Relaxed crystal structures

TaHg2Ga (P4/mmm), relaxed in r2SCAN:
{"group": "P4/mmm", "cell": {"a": 4.076, "c": 4.46}, "sites": [["Ta", "1a", 0, 0, 0], ["Hg", "2e", 0, 0.5, 0.5], ["Ga", "1c", 0.5, 0.5, 0]]}

Li2TaGa (F-43m), relaxed in r2SCAN:
{"group": "F-43m", "cell": {"a": 6.225}, "sites": [["Ta", "4a", 0, 0, 0], ["Ga", "4c", 0.25, 0.25, 0.25], ["Li", "4b", 0.5, 0.5, 0.5], ["Li", "4d", 0.75, 0.75, 0.75]]}

Li2TaGa (P4mm), relaxed in r2SCAN:
{"group": "P4mm", "cell": {"a": 2.834, "c": 8.156}, "sites": [["Ta", "1a", 0, 0, 0], ["Ga", "1b", 0.5, 0.5, 0.2425], ["Li", "1a", 0, 0, 0.4538], ["Li", "1b", 0.5, 0.5, 0.7245]]}

TaGaAl2 (I-4m2), relaxed in r2SCAN:
{"group": "I-4m2", "cell": {"a": 3.812, "c": 8.533}, "sites": [["Ta", "2a", 0, 0, 0], ["Al", "2b", 0, 0, 0.5], ["Al", "2c", 0, 0.5, 0.25], ["Ga", "2d", 0, 0.5, 0.75]]}

Pd2TaGa (Fm-3m), relaxed in r2SCAN:
{"group": "Fm-3m", "cell": {"a": 6.289}, "sites": [["Ta", "4a", 0, 0, 0], ["Ga", "4b", 0.5, 0.5, 0.5], ["Pd", "8c", 0.25, 0.25, 0.25]]}

TaZn2Ga (I4/mmm), relaxed in r2SCAN:
{"group": "I4/mmm", "cell": {"a": 3.702, "c": 9.042}, "sites": [["Ta", "2a", 0, 0, 0], ["Ga", "2b", 0, 0, 0.5], ["Zn", "4d", 0, 0.5, 0.25]]}

Zr2TaGa (Fm-3m), relaxed in r2SCAN:
{"group": "Fm-3m", "cell": {"a": 6.792}, "sites": [["Ta", "4a", 0, 0, 0], ["Ga", "4b", 0.5, 0.5, 0.5], ["Zr", "8c", 0.25, 0.25, 0.25]]}
